Relaxed structures from a DFT study of the Σ39 (111) twist grain boundary in fcc Ir

They can include metastable forms and reference structures, such as a clean host or a free molecule. Learned potentials proposed many of the starting structures, and made any amorphous part.

One form of the boundary (Ir156), relaxed in r2SCAN:
156
Lattice="8.4895 4.9014 0 -8.4895 4.9014 0.0009 -0.6406 -3.4148 26.9058" pbc="T T T"
Ir -1.625 1.708 0.018
Ir -4.245 2.451 0
Ir 0.325 3.588 -0.002
Ir 4.887 4.715 0.012
Ir 2.276 5.468 0.004
Ir -0.326 6.217 0.002
Ir -2.937 6.968 0.009
Ir -0.982 8.847 0.01
Ir -0.541 0.561 2.21
Ir 1.412 2.459 2.219
Ir -1.204 3.218 2.248
Ir 5.972 3.571 2.232
Ir -3.8 3.957 2.213
Ir 3.369 4.352 2.234
Ir -6.422 4.707 2.161
Ir -1.832 5.846 2.246
Ir 5.349 6.217 2.232
Ir -4.47 6.598 2.203
Ir 2.719 6.974 2.208
Ir 0.101 7.725 2.225
Ir 0.754 5.075 2.25
Ir 2.49 1.29 4.383
Ir -0.102 2.061 4.368
Ir 4.427 3.184 4.41
Ir -5.347 3.606 4.384
Ir -7.915 4.336 4.389
Ir 6.453 5.074 4.404
Ir -3.386 5.47 4.362
Ir 3.808 5.884 4.414
Ir 1.206 6.605 4.37
Ir -2.739 2.803 4.495
Ir 1.883 3.953 4.5
Ir -1.431 7.381 4.508
Ir -0.76 4.711 4.578
Ir 2.747 2.473 6.713
Ir -4.443 2.784 6.708
Ir 7.916 3.952 6.718
Ir -6.417 4.705 6.652
Ir -2.497 0.963 6.822
Ir 5.37 3.177 6.818
Ir -1.83 3.595 6.832
Ir 0.738 4.331 6.835
Ir 3.352 5.063 6.823
Ir -1.181 6.187 6.836
Ir 0.106 1.698 6.872
Ir -3.792 5.459 6.866
Ir 1.415 6.954 6.871
Ir 0.56 0.156 8.99
Ir 3.138 0.936 8.985
Ir -4.039 1.308 9.006
Ir -1.414 2.069 9.035
Ir 1.218 2.819 9.013
Ir -5.966 3.217 8.986
Ir 3.828 3.558 9.005
Ir -3.378 3.936 9.008
Ir 6.432 4.344 9.007
Ir 1.856 5.45 9.033
Ir -2.711 6.589 9.032
Ir -0.112 7.356 9.012
Ir -0.757 4.703 9.067
Ir -0.538 -0.951 11.235
Ir -2.498 0.935 11.241
Ir 0.118 1.685 11.241
Ir 2.727 2.439 11.235
Ir -4.458 2.82 11.232
Ir 5.34 3.197 11.243
Ir 0.776 4.325 11.248
Ir -6.417 4.703 11.227
Ir 3.38 5.08 11.242
Ir -3.81 5.456 11.235
Ir 1.421 6.97 11.233
Ir -1.849 3.567 11.251
Ir -1.194 6.216 11.251
Ir -0.975 0.553 13.454
Ir 1.644 1.307 13.455
Ir -5.545 1.689 13.452
Ir 4.252 2.065 13.451
Ir -2.939 2.443 13.454
Ir 6.863 2.818 13.456
Ir -0.321 3.195 13.453
Ir -7.505 3.572 13.45
Ir 2.297 3.947 13.452
Ir -4.894 4.326 13.455
Ir 4.903 4.702 13.454
Ir -2.286 5.084 13.452
Ir 0.333 5.837 13.452
Ir -2.063 -0.579 15.673
Ir 0.552 0.175 15.655
Ir 3.168 0.934 15.671
Ir -4.022 1.31 15.664
Ir 5.775 1.688 15.679
Ir -1.418 2.065 15.658
Ir 1.207 2.823 15.655
Ir -5.982 3.194 15.663
Ir 3.816 3.571 15.674
Ir -3.369 3.951 15.672
Ir -0.76 4.706 15.665
Ir 1.856 5.455 15.665
Ir -0.104 7.341 15.671
Ir 0.115 1.687 17.839
Ir -0.53 -0.965 17.894
Ir 2.069 -0.199 17.874
Ir -2.498 0.94 17.873
Ir -7.074 2.046 17.899
Ir 2.736 2.454 17.898
Ir -4.47 2.832 17.901
Ir 5.324 3.174 17.92
Ir -1.86 3.572 17.893
Ir 0.772 4.321 17.871
Ir 3.397 5.082 17.9
Ir -3.78 5.455 17.921
Ir -1.202 6.235 17.916
Ir -2.057 -0.563 20.035
Ir 3.15 0.931 20.04
Ir -0.749 4.692 20.034
Ir 0.538 0.203 20.07
Ir -3.994 1.327 20.083
Ir -1.38 2.06 20.071
Ir 1.188 2.795 20.074
Ir -6.012 3.214 20.088
Ir 1.855 5.428 20.084
Ir -8.558 2.438 20.188
Ir 3.801 3.606 20.198
Ir -3.389 3.917 20.193
Ir 5.775 1.685 20.254
Ir 0.118 1.679 22.328
Ir 0.789 -0.991 22.399
Ir -2.525 2.437 22.406
Ir 2.097 3.588 22.411
Ir -1.848 -0.214 22.536
Ir -4.45 0.507 22.492
Ir 2.744 0.921 22.544
Ir -7.096 1.317 22.502
Ir 7.273 2.054 22.517
Ir 4.705 2.785 22.523
Ir -5.069 3.207 22.496
Ir -0.54 4.329 22.538
Ir -3.132 5.101 22.523
Ir -0.743 -1.334 24.681
Ir -3.361 -0.584 24.698
Ir 3.828 -0.208 24.704
Ir -5.991 0.173 24.674
Ir 1.19 0.545 24.66
Ir -1.396 1.316 24.656
Ir 5.78 1.683 24.745
Ir -4.011 2.039 24.672
Ir 3.158 2.433 24.693
Ir -6.614 2.819 24.674
Ir 0.562 3.172 24.658
Ir -2.054 3.932 24.687
Ir -0.102 5.829 24.696
Ir 0.34 -2.456 26.896
Ir 2.295 -0.578 26.897
Ir -2.918 0.923 26.902
Ir -5.529 1.676 26.894
Ir 0.983 4.683 26.888

One form of the boundary (Ir156), relaxed in r2SCAN:
156
Lattice="8.4895 4.9014 0.0106 -8.4895 4.9014 0.0017 4.3139 -0.003 26.9061" pbc="T T T"
Ir 0 0 0
Ir -0.652 2.64 0.022
Ir -3.266 3.388 0.014
Ir -1.305 5.279 0.018
Ir 0.429 1.499 2.235
Ir -4.792 3.026 2.228
Ir 2.384 3.393 2.204
Ir -0.225 4.159 2.248
Ir 6.961 4.533 2.209
Ir -2.831 4.886 2.243
Ir 4.354 5.292 2.207
Ir -5.438 5.655 2.2
Ir 1.738 6.026 2.201
Ir -0.861 6.787 2.226
Ir -3.478 7.538 2.203
Ir 1.088 8.667 2.226
Ir -2.161 2.266 2.254
Ir 3.483 2.292 4.393
Ir 0.886 3.014 4.37
Ir 5.417 4.136 4.399
Ir 2.85 4.889 4.398
Ir -6.931 5.278 4.404
Ir -2.398 6.424 4.365
Ir 4.777 6.776 4.37
Ir 2.163 7.508 4.402
Ir -0.455 8.317 4.398
Ir -1.072 1.103 4.498
Ir -4.383 4.525 4.487
Ir 0.232 5.677 4.489
Ir -1.743 3.771 4.573
Ir 3.906 3.782 6.643
Ir 6.542 4.54 6.736
Ir 1.935 5.692 6.728
Ir -5.249 6.022 6.731
Ir 0.604 0.4 6.82
Ir -1.319 2.302 6.827
Ir -3.254 4.149 6.823
Ir -0.686 4.904 6.822
Ir -0.003 7.524 6.825
Ir 2.623 8.335 6.818
Ir 1.279 3.027 6.868
Ir 4.562 6.438 6.868
Ir -2.614 6.791 6.865
Ir 1.735 1.507 9.012
Ir 4.314 2.284 8.984
Ir -2.844 2.65 9.032
Ir -0.226 3.41 9.031
Ir 2.404 4.182 8.981
Ir -4.793 4.549 9.031
Ir 5.002 4.889 8.984
Ir -2.193 5.297 9.03
Ir 7.593 5.671 9.034
Ir 0.429 6.034 9.028
Ir 3.017 6.806 9.01
Ir -1.525 7.943 9.013
Ir 1.076 8.689 9
Ir 3.25 1.152 11.241
Ir -1.32 2.277 11.246
Ir 1.299 3.033 11.231
Ir 3.905 3.784 11.226
Ir 6.512 4.535 11.238
Ir -0.665 4.915 11.246
Ir 9.134 5.293 11.243
Ir 1.953 5.67 11.237
Ir 4.556 6.42 11.231
Ir -2.627 6.805 11.231
Ir -0.014 7.559 11.238
Ir 2.595 8.307 11.238
Ir -3.278 4.164 11.251
Ir 0.86 4.543 13.45
Ir 6.081 6.046 13.449
Ir -1.1 6.424 13.448
Ir 1.509 7.176 13.448
Ir 2.164 0.015 13.452
Ir 0.207 1.903 13.452
Ir 2.819 2.657 13.455
Ir 5.428 3.409 13.456
Ir -1.753 3.787 13.455
Ir 8.041 4.161 13.451
Ir 3.468 5.29 13.454
Ir -3.713 5.673 13.453
Ir 4.121 7.93 13.452
Ir 1.733 1.526 15.666
Ir 4.343 2.274 15.666
Ir 6.955 3.028 15.673
Ir -0.228 3.413 15.673
Ir 2.375 4.163 15.666
Ir -4.806 4.541 15.661
Ir 4.993 4.919 15.658
Ir -2.184 5.299 15.666
Ir 7.606 5.669 15.653
Ir 0.423 6.049 15.677
Ir 3.029 6.801 15.673
Ir 5.649 7.556 15.657
Ir 1.078 8.681 15.663
Ir 3.252 1.145 17.904
Ir 5.853 1.89 17.891
Ir 1.311 3.027 17.894
Ir 3.899 3.799 17.876
Ir -3.265 4.162 17.87
Ir 6.521 4.536 17.874
Ir -0.674 4.945 17.92
Ir 9.121 5.284 17.873
Ir 1.924 5.652 17.923
Ir 4.554 6.424 17.872
Ir 7.172 7.184 17.871
Ir 0.014 7.55 17.92
Ir 2.594 8.326 17.892
Ir 6.942 3.043 20.039
Ir -0.234 3.396 20.036
Ir 3.049 6.807 20.036
Ir 1.706 1.498 20.086
Ir 4.331 2.309 20.079
Ir 5.014 4.93 20.082
Ir 7.582 5.685 20.081
Ir 5.647 7.531 20.076
Ir 3.724 9.434 20.084
Ir 9.577 3.811 20.173
Ir 2.393 4.142 20.176
Ir -2.214 5.294 20.168
Ir 0.422 6.051 20.26
Ir 6.071 6.063 22.331
Ir 4.096 4.156 22.415
Ir 8.711 5.308 22.417
Ir 5.4 8.73 22.405
Ir 4.783 1.516 22.506
Ir 2.165 2.326 22.501
Ir -0.449 3.057 22.533
Ir 6.726 3.41 22.538
Ir 11.259 4.555 22.5
Ir 1.478 4.945 22.505
Ir -1.089 5.698 22.505
Ir 3.443 6.82 22.534
Ir 0.845 7.542 22.51
Ir 3.24 1.166 24.678
Ir 7.806 2.296 24.7
Ir 5.189 3.046 24.678
Ir 2.59 3.808 24.703
Ir 9.766 4.178 24.703
Ir -0.026 4.542 24.697
Ir 7.159 4.948 24.661
Ir -2.633 5.3 24.694
Ir 4.553 5.674 24.656
Ir 1.944 6.441 24.7
Ir 9.12 6.808 24.676
Ir 6.489 7.568 24.65
Ir 3.9 8.335 24.669
Ir 6.27 1.887 26.906
Ir 8.244 3.806 26.904
Ir -1.57 4.137 26.904
Ir 5.633 4.555 26.886
Ir 10.212 5.694 26.906
Ir 0.399 6.025 26.906
Ir 7.594 6.445 26.89
Ir 4.98 7.194 26.882
Ir 2.372 7.943 26.904
